Computed properties of NaAl2S3I (Cm)

This crystal was built from AgAl2S3I (Cm; itself a constructed crystal) by replacing Ag by Na.

The geometry is from r2SCAN (our DFT code, 500 eV cutoff) under symmetry constraints. Single-point runs followed with the hybrid HSE06 (our DFT code). Values from PBEsol (our DFT code) follow a separate relaxation.

Computing times, on virtual CPUs of a shared Intel Xeon server
Method | k-points | One run
r2SCAN (our DFT code) | 7×7×4 | 4.2 min on 4 CPUs
PBEsol (our DFT code) | 7×7×4 | 2.3 min on 1 CPU
r2SCAN+D3(BJ)-ATM+SOC (our DFT code) | 7×7×4 | 5.2 min on 2 CPUs
mTASK (VASP) | 7×7×4 | not given
RS-DDH (VASP) | 4×4×2 | not given
HSE06 (our DFT code) | 4×4×2 | 2.4 min on 1 CPU
One run is the wall time to compute the 7-atom cell from scratch, at fixed geometry with those k-points, plus any analysis of its bands, orbitals and charges, which differs between methods. One run of RS-DDH (VASP) leaves out the run for its permittivity.

Spin-orbit coupling is left out of the properties listed below, though the crystal holds I. The formation energy's elemental references include the I2 molecule and the S8 molecule.

data_NaAl2S3I
_symmetry_space_group_name_H-M 'Cm'
_symmetry_Int_Tables_number 8
_cell_length_a 12.492
_cell_length_b 3.753
_cell_length_c 7.977
_cell_angle_alpha 90
_cell_angle_beta 96.09
_cell_angle_gamma 90
loop_
_atom_site_label
_atom_site_fract_x
_atom_site_fract_y
_atom_site_fract_z
Al1 0.2673 0 0.6981
Al2 0.5164 0 0.4939
S1 0.4453 0 0.7413
S2 0.703 0 0.5544
S3 0.9768 0 0.3455
Na1 0.9625 0 0.0008
I1 0.2226 0 0.0058

At 0 K, r2SCAN finds no imaginary vibration at the zone centre, though PBEsol in the program VASP finds almost no stiffness against one strain.

Method | Band gap (eV) | Formation energy (eV/atom) | Volume per atom (Å³) | Mean static permittivity
r2SCAN | 2.93 | −1.295 | 26.56 | 6.6
HSE06 | 3.40 | n/a | n/a | n/a
PBEsol | 2.31 | −1.104 | 26.18 | 7.2

In r2SCAN the gap is indirect; the valence edge is mainly I p. mTASK in the program VASP disagrees on the band gap, giving 4.44 eV. The hybrid RS-DDH in the program VASP disagrees on the band gap, giving 4.30 eV.